Relaxed structures from a DFT study of InCl3 adsorbed on Si(100)-(2×1), with one Cl on each dimer atom

They can include metastable forms and reference structures, such as a clean host or a free molecule. Learned potentials proposed many of the starting structures, and made any amorphous part.

A slab (Cl11H16InSi56), relaxed in r2SCAN+rVV10 with the first 32 atoms held:
84
Lattice="10.8715 0 0 0 10.8715 0 0 0 32" pbc="T T F"
H 0.805 0.805 5.004
H 6.24 0.804 5
H 1.913 1.913 5.004
H 7.35 1.914 5
H 3.523 3.523 5.004
H 8.958 3.522 5
H 4.63 4.63 5.004
H 10.068 4.632 5
H 0.804 6.24 5
H 6.241 6.241 5.004
H 7.348 7.348 5.004
H 1.914 7.35 5
H 3.522 8.958 5
H 8.959 8.959 5.004
H 4.632 10.068 5
H 10.066 10.066 5.004
Si 0 0 5.927
Si 5.436 0 5.927
Si 2.718 2.718 5.927
Si 8.154 2.718 5.927
Si 0 5.436 5.927
Si 5.436 5.436 5.927
Si 2.718 8.154 5.927
Si 8.154 8.154 5.927
Si 4.077 1.359 7.286
Si 9.513 1.359 7.286
Si 1.359 4.077 7.286
Si 6.795 4.077 7.286
Si 4.077 6.795 7.286
Si 9.513 6.795 7.286
Si 1.359 9.513 7.286
Si 6.795 9.513 7.286
Si 8.133 0.021 8.643
Si 5.458 2.696 8.642
Si 10.85 2.74 8.642
Si 8.176 5.414 8.644
Si 2.695 5.459 8.642
Si 0.022 8.132 8.643
Si 5.414 8.176 8.642
Si 2.74 10.85 8.644
Si 1.356 1.357 9.922
Si 4.076 4.078 9.92
Si 6.796 6.798 9.922
Si 9.513 9.512 9.924
Si 6.795 1.359 10.075
Si 9.515 4.077 10.078
Si 1.359 6.795 10.079
Si 4.077 9.51 10.078
Si -0.001 -0.001 11.247
Si 2.713 2.722 11.24
Si 5.432 5.441 11.239
Si 8.155 8.154 11.247
Si 8.159 2.713 11.471
Si 0.001 5.436 11.477
Si 2.718 8.153 11.477
Si 5.441 10.867 11.471
Si 9.579 1.29 12.73
Si 4.001 1.414 12.71
Si 1.423 4.008 12.73
Si 6.741 4.154 12.709
Si 4.146 6.732 12.73
Si 9.447 6.861 12.728
Si 6.865 9.447 12.729
Si 1.294 9.579 12.727
Si 2.212 0.503 13.945
Si 0.499 2.214 13.948
Si 4.925 3.23 13.878
Si 3.216 4.938 13.946
Si 7.651 5.943 13.945
Si 5.94 7.656 13.947
Si 10.371 8.655 13.944
Si 8.659 10.366 13.951
Cl 5.554 2.603 15.791
Cl 2.729 0.012 15.87
Cl 10.866 2.715 15.872
Cl 2.756 5.398 15.893
Cl 8.14 5.424 15.871
Cl 0.006 8.149 15.87
Cl 5.439 8.163 15.871
Cl 8.17 10.856 15.885
Cl 2.649 2.684 18.502
In 4.875 3.301 18.46
Cl 5.443 5.54 18.499
Cl 6.486 1.732 19.023

A slab (Cl11H16InSi56), relaxed in r2SCAN+rVV10 with the first 32 atoms held:
84
Lattice="10.8715 0 0 0 10.8715 0 0 0 32" pbc="T T F"
H 0.805 0.805 5.004
H 6.24 0.804 5
H 1.913 1.913 5.004
H 7.35 1.914 5
H 3.523 3.523 5.004
H 8.958 3.522 5
H 4.63 4.63 5.004
H 10.068 4.632 5
H 0.804 6.24 5
H 6.241 6.241 5.004
H 7.348 7.348 5.004
H 1.914 7.35 5
H 3.522 8.958 5
H 8.959 8.959 5.004
H 4.632 10.068 5
H 10.066 10.066 5.004
Si 0 0 5.927
Si 5.436 0 5.927
Si 2.718 2.718 5.927
Si 8.154 2.718 5.927
Si 0 5.436 5.927
Si 5.436 5.436 5.927
Si 2.718 8.154 5.927
Si 8.154 8.154 5.927
Si 4.077 1.359 7.286
Si 9.513 1.359 7.286
Si 1.359 4.077 7.286
Si 6.795 4.077 7.286
Si 4.077 6.795 7.286
Si 9.513 6.795 7.286
Si 1.359 9.513 7.286
Si 6.795 9.513 7.286
Si 8.132 0.022 8.643
Si 5.459 2.695 8.642
Si 10.849 2.74 8.644
Si 8.175 5.414 8.641
Si 2.696 5.458 8.642
Si 0.021 8.133 8.643
Si 5.414 8.176 8.644
Si 2.74 10.85 8.641
Si 1.358 1.355 9.921
Si 4.078 4.076 9.919
Si 6.798 6.796 9.922
Si 9.511 9.513 9.924
Si 6.795 1.359 10.079
Si 9.508 4.078 10.078
Si 1.358 6.795 10.076
Si 4.076 9.516 10.078
Si 10.869 0 11.246
Si 2.723 2.712 11.238
Si 5.44 5.433 11.241
Si 8.154 8.153 11.248
Si 5.436 0.002 11.477
Si 8.152 2.718 11.479
Si 10.864 5.441 11.472
Si 2.712 8.159 11.471
Si 9.578 1.294 12.728
Si 4.008 1.423 12.731
Si 1.411 3.998 12.704
Si 6.73 4.147 12.733
Si 4.15 6.741 12.71
Si 9.445 6.864 12.734
Si 6.859 9.446 12.727
Si 1.287 9.579 12.728
Si 2.214 0.496 13.946
Si 0.503 2.212 13.947
Si 4.933 3.221 13.947
Si 3.222 4.926 13.877
Si 5.939 7.652 13.947
Si 8.652 10.372 13.942
Si 7.652 5.941 13.952
Si 10.364 8.66 13.953
Cl 2.585 5.553 15.786
Cl 8.141 0.014 15.867
Cl 0.012 2.737 15.871
Cl 5.39 2.769 15.898
Cl 8.144 5.445 15.882
Cl 5.427 8.142 15.873
Cl 10.848 8.171 15.889
Cl 2.722 10.848 15.864
Cl 2.744 2.475 18.486
In 3.097 4.758 18.482
Cl 5.256 5.57 18.608
Cl 1.301 6.139 18.972

A slab (Cl11H16InSi56), relaxed in r2SCAN+rVV10 with the first 32 atoms held:
84
Lattice="10.8715 0 0 0 10.8715 0 0 0 32" pbc="T T F"
H 0.805 0.805 5.004
H 6.24 0.804 5
H 1.913 1.913 5.004
H 7.35 1.914 5
H 3.523 3.523 5.004
H 8.958 3.522 5
H 4.63 4.63 5.004
H 10.068 4.632 5
H 0.804 6.24 5
H 6.241 6.241 5.004
H 7.348 7.348 5.004
H 1.914 7.35 5
H 3.522 8.958 5
H 8.959 8.959 5.004
H 4.632 10.068 5
H 10.066 10.066 5.004
Si 0 0 5.927
Si 5.436 0 5.927
Si 2.718 2.718 5.927
Si 8.154 2.718 5.927
Si 0 5.436 5.927
Si 5.436 5.436 5.927
Si 2.718 8.154 5.927
Si 8.154 8.154 5.927
Si 4.077 1.359 7.286
Si 9.513 1.359 7.286
Si 1.359 4.077 7.286
Si 6.795 4.077 7.286
Si 4.077 6.795 7.286
Si 9.513 6.795 7.286
Si 1.359 9.513 7.286
Si 6.795 9.513 7.286
Si 8.132 0.022 8.643
Si 5.46 2.695 8.643
Si 10.849 2.74 8.643
Si 8.175 5.414 8.641
Si 2.697 5.457 8.642
Si 0.021 8.134 8.643
Si 5.414 8.176 8.644
Si 2.74 10.85 8.641
Si 1.357 1.355 9.92
Si 4.078 4.074 9.92
Si 6.797 6.795 9.922
Si 9.512 9.514 9.924
Si 6.796 1.359 10.08
Si 9.509 4.077 10.077
Si 1.36 6.796 10.075
Si 4.077 9.517 10.077
Si -0.001 0.001 11.248
Si 2.721 2.709 11.238
Si 5.441 5.43 11.241
Si 8.153 8.155 11.246
Si 5.437 0.001 11.479
Si 8.154 2.718 11.479
Si 10.868 5.441 11.469
Si 2.714 8.161 11.471
Si 9.582 1.297 12.73
Si 4.008 1.423 12.731
Si 1.415 4.001 12.705
Si 6.731 4.144 12.733
Si 4.156 6.745 12.708
Si 9.449 6.866 12.726
Si 6.861 9.447 12.73
Si 1.291 9.58 12.73
Si 0.509 2.213 13.95
Si 4.933 3.22 13.948
Si 3.229 4.931 13.871
Si 7.662 5.937 13.944
Si 5.946 7.648 13.947
Si 10.366 8.661 13.949
Si 8.655 10.374 13.943
Si 2.217 0.498 13.95
Cl 2.545 5.494 15.781
Cl 8.142 0.007 15.868
Cl 0.032 2.719 15.882
Cl 5.371 2.765 15.901
Cl 8.195 5.426 15.857
Cl 5.405 8.131 15.871
Cl 10.862 8.185 15.884
Cl 2.715 10.862 15.876
Cl 5.738 5.374 18.491
In 3.458 5.725 18.486
Cl 2.674 7.905 18.506
Cl 2.05 3.99 19.072

A slab (Cl11H16InSi56), relaxed in r2SCAN+rVV10 with the first 32 atoms held:
84
Lattice="10.8715 0 0 0 10.8715 0 0 0 32" pbc="T T F"
H 0.805 0.805 5.004
H 6.24 0.804 5
H 1.913 1.913 5.004
H 7.35 1.914 5
H 3.523 3.523 5.004
H 8.958 3.522 5
H 4.63 4.63 5.004
H 10.068 4.632 5
H 0.804 6.24 5
H 6.241 6.241 5.004
H 7.348 7.348 5.004
H 1.914 7.35 5
H 3.522 8.958 5
H 8.959 8.959 5.004
H 4.632 10.068 5
H 10.066 10.066 5.004
Si 0 0 5.927
Si 5.436 0 5.927
Si 2.718 2.718 5.927
Si 8.154 2.718 5.927
Si 0 5.436 5.927
Si 5.436 5.436 5.927
Si 2.718 8.154 5.927
Si 8.154 8.154 5.927
Si 4.077 1.359 7.286
Si 9.513 1.359 7.286
Si 1.359 4.077 7.286
Si 6.795 4.077 7.286
Si 4.077 6.795 7.286
Si 9.513 6.795 7.286
Si 1.359 9.513 7.286
Si 6.795 9.513 7.286
Si 8.132 0.022 8.643
Si 5.459 2.695 8.642
Si 10.85 2.74 8.644
Si 8.176 5.414 8.642
Si 2.696 5.458 8.642
Si 0.021 8.133 8.643
Si 5.414 8.176 8.644
Si 2.74 10.85 8.642
Si 1.358 1.356 9.921
Si 4.078 4.076 9.92
Si 6.799 6.797 9.921
Si 9.512 9.514 9.923
Si 6.795 1.359 10.079
Si 9.51 4.077 10.078
Si 1.359 6.796 10.075
Si 4.077 9.516 10.078
Si -0.001 -0.001 11.247
Si 2.722 2.713 11.239
Si 5.442 5.433 11.239
Si 8.155 8.155 11.247
Si 5.436 0.002 11.478
Si 8.153 2.718 11.478
Si 10.867 5.441 11.472
Si 2.713 8.159 11.472
Si 9.579 1.294 12.727
Si 4.008 1.423 12.73
Si 1.414 4.001 12.71
Si 6.732 4.147 12.73
Si 4.154 6.741 12.709
Si 9.447 6.865 12.73
Si 6.861 9.447 12.727
Si 1.29 9.579 12.73
Si 2.215 0.499 13.949
Si 0.503 2.213 13.946
Si 4.939 3.217 13.946
Si 3.23 4.925 13.879
Si 7.656 5.94 13.948
Si 5.942 7.651 13.946
Si 8.655 10.371 13.944
Si 10.367 8.659 13.951
Cl 2.6 5.556 15.791
Cl 8.149 0.007 15.87
Cl 0.011 2.732 15.87
Cl 5.403 2.755 15.892
Cl 8.164 5.439 15.872
Cl 5.423 8.145 15.87
Cl 10.858 8.169 15.885
Cl 2.716 10.865 15.873
Cl 2.708 2.638 18.497
In 3.303 4.87 18.46
Cl 5.536 5.462 18.497
Cl 1.716 6.458 19.031

A slab (Cl11H16InSi56), relaxed in r2SCAN+rVV10 with the first 32 atoms held:
84
Lattice="10.8715 0 0 0 10.8715 0 0 0 32" pbc="T T F"
H 0.805 0.805 5.004
H 6.24 0.804 5
H 1.913 1.913 5.004
H 7.35 1.914 5
H 3.523 3.523 5.004
H 8.958 3.522 5
H 4.63 4.63 5.004
H 10.068 4.632 5
H 0.804 6.24 5
H 6.241 6.241 5.004
H 7.348 7.348 5.004
H 1.914 7.35 5
H 3.522 8.958 5
H 8.959 8.959 5.004
H 4.632 10.068 5
H 10.066 10.066 5.004
Si 0 0 5.927
Si 5.436 0 5.927
Si 2.718 2.718 5.927
Si 8.154 2.718 5.927
Si 0 5.436 5.927
Si 5.436 5.436 5.927
Si 2.718 8.154 5.927
Si 8.154 8.154 5.927
Si 4.077 1.359 7.286
Si 9.513 1.359 7.286
Si 1.359 4.077 7.286
Si 6.795 4.077 7.286
Si 4.077 6.795 7.286
Si 9.513 6.795 7.286
Si 1.359 9.513 7.286
Si 6.795 9.513 7.286
Si 8.129 0.019 8.643
Si 5.455 2.693 8.644
Si 10.853 2.735 8.641
Si 8.171 5.417 8.641
Si 2.7 5.459 8.641
Si 0.024 8.136 8.641
Si 5.413 8.178 8.645
Si 2.743 10.849 8.646
Si 1.367 1.362 9.925
Si 4.078 4.079 9.923
Si 6.797 6.804 9.925
Si 9.514 9.515 9.923
Si 6.766 1.331 10.079
Si 9.505 4.069 10.063
Si 1.378 6.814 10.07
Si 4.086 9.521 10.087
Si 0.006 0.001 11.244
Si 5.437 5.441 11.244
Si 2.731 2.714 11.251
Si 8.15 8.167 11.251
Si 8.13 2.694 11.439
Si 0.009 5.445 11.425
Si 2.737 8.173 11.491
Si 5.421 10.857 11.532
Si 9.542 1.281 12.695
Si 1.416 4.037 12.675
Si 6.717 4.106 12.695
Si 4.152 6.731 12.745
Si 9.473 6.853 12.675
Si 1.296 9.589 12.745
Si 3.988 1.434 12.796
Si 6.871 9.425 12.796
Si 2.099 0.591 13.941
Si 0.413 2.296 13.879
Si 3.189 4.946 13.925
Si 7.732 5.848 13.878
Si 6.028 7.535 13.937
Si 10.383 8.625 13.927
Si 4.914 3.264 13.965
Si 8.7 10.35 13.966
Cl 5.14 10.579 14.944
Cl 10.766 2.864 15.784
Cl 8.299 5.333 15.785
Cl 2.655 5.449 15.843
Cl 0.013 8.092 15.846
Cl 5.408 2.953 15.936
Cl 8.385 10.844 15.936
Cl 2.139 0.296 16.048
Cl 5.736 7.577 16.043
In 4.402 9.842 17.101
Cl 2.907 8.332 18.015
Cl 5.639 0.218 18.605

A slab (Cl11H16InSi56), relaxed in r2SCAN+rVV10 with the first 32 atoms held:
84
Lattice="10.8715 0 0 0 10.8715 0 0 0 32" pbc="T T F"
H 0.805 0.805 5.004
H 6.24 0.804 5
H 1.913 1.913 5.004
H 7.35 1.914 5
H 3.523 3.523 5.004
H 8.958 3.522 5
H 4.63 4.63 5.004
H 10.068 4.632 5
H 0.804 6.24 5
H 6.241 6.241 5.004
H 7.348 7.348 5.004
H 1.914 7.35 5
H 3.522 8.958 5
H 8.959 8.959 5.004
H 4.632 10.068 5
H 10.066 10.066 5.004
Si 0 0 5.927
Si 5.436 0 5.927
Si 2.718 2.718 5.927
Si 8.154 2.718 5.927
Si 0 5.436 5.927
Si 5.436 5.436 5.927
Si 2.718 8.154 5.927
Si 8.154 8.154 5.927
Si 4.077 1.359 7.286
Si 9.513 1.359 7.286
Si 1.359 4.077 7.286
Si 6.795 4.077 7.286
Si 4.077 6.795 7.286
Si 9.513 6.795 7.286
Si 1.359 9.513 7.286
Si 6.795 9.513 7.286
Si 8.132 0.022 8.643
Si 5.457 2.697 8.643
Si 10.85 2.74 8.644
Si 8.176 5.414 8.642
Si 2.696 5.458 8.643
Si 0.023 8.131 8.642
Si 5.414 8.176 8.644
Si 2.74 10.85 8.642
Si 1.363 1.361 9.922
Si 4.076 4.077 9.923
Si 6.793 6.791 9.921
Si 9.514 9.511 9.92
Si 6.794 1.36 10.076
Si 9.512 4.08 10.078
Si 1.359 6.795 10.08
Si 4.074 9.513 10.079
Si 2.719 2.719 11.247
Si 5.434 5.435 11.246
Si 8.157 8.148 11.239
Si 0.005 10.868 11.24
Si 5.431 0.005 11.473
Si 8.148 2.723 11.472
Si 0 5.438 11.478
Si 2.717 8.154 11.479
Si 9.589 1.305 12.71
Si 4.011 1.429 12.732
Si 1.425 4.012 12.728
Si 6.724 4.143 12.73
Si 4.144 6.729 12.728
Si 9.443 6.859 12.731
Si 6.85 9.436 12.71
Si 1.295 9.583 12.732
Si 0.506 2.216 13.947
Si 3.219 4.936 13.944
Si 7.65 5.933 13.949
Si 5.939 7.648 13.948
Si 10.373 8.652 13.948
Si 8.665 10.361 13.879
Si 2.219 0.505 13.951
Si 4.93 3.224 13.953
Cl 8.031 0.125 15.789
Cl 2.725 0.006 15.875
Cl 5.419 2.734 15.887
Cl 10.856 2.708 15.87
Cl 2.712 5.443 15.87
Cl 8.155 5.419 15.869
Cl 5.443 8.168 15.87
Cl 10.839 8.185 15.892
In 8.701 10.274 18.446
Cl 0.055 0.022 18.491
Cl 8.133 8.034 18.471
Cl 7.083 0.955 19.031
